Relaxed crystal structures

GdZrSb (I4/mmm), relaxed in r2SCAN:
{"group": "I4/mmm", "cell": {"a": 4.287, "c": 16.908}, "sites": [["Gd", "4e", 0, 0, 0.1784], ["Zr", "4c", 0, 0.5, 0], ["Sb", "4e", 0, 0, 0.3711]]}

MnPt5Ge (P4/mmm), relaxed in r2SCAN:
{"group": "P4/mmm", "cell": {"a": 3.921, "c": 7.151}, "sites": [["Mn", "1a", 0, 0, 0], ["Pt", "1c", 0.5, 0.5, 0], ["Pt", "4i", 0, 0.5, 0.2776], ["Ge", "1d", 0.5, 0.5, 0.5]]}

GeVTe6 (C2/m), relaxed in r2SCAN:
{"group": "C2/m", "cell": {"a": 14.755, "b": 3.948, "c": 17.716, "beta": 105.26}, "sites": [["Ge", "4i", 0.2216, 0, 0.4064], ["V", "4i", 0.2335, 0, 0.2625], ["Te", "4i", 0.0963, 0, 0.1201], ["Te", "4i", 0.1332, 0, 0.6522], ["Te", "4i", 0.184, 0, 0.8125], ["Te", "4i", 0.3443, 0, 0.9778], ["Te", "4i", 0.3708, 0, 0.5373], ["Te", "4i", 0.4055, 0, 0.7438]]}

GeVTe6 (C2), relaxed in r2SCAN:
{"group": "C2", "cell": {"a": 7.347, "b": 14.17, "c": 6.018, "beta": 111.55}, "sites": [["V", "2a", 0, 0.3333, 0], ["Ge", "2a", 0, 0.6175, 0], ["Te", "4c", 0.7696, 0.9726, 0.2049], ["Te", "4c", 0.162, 0.1719, 0.2102], ["Te", "4c", 0.2742, 0.8897, 0.2262]]}
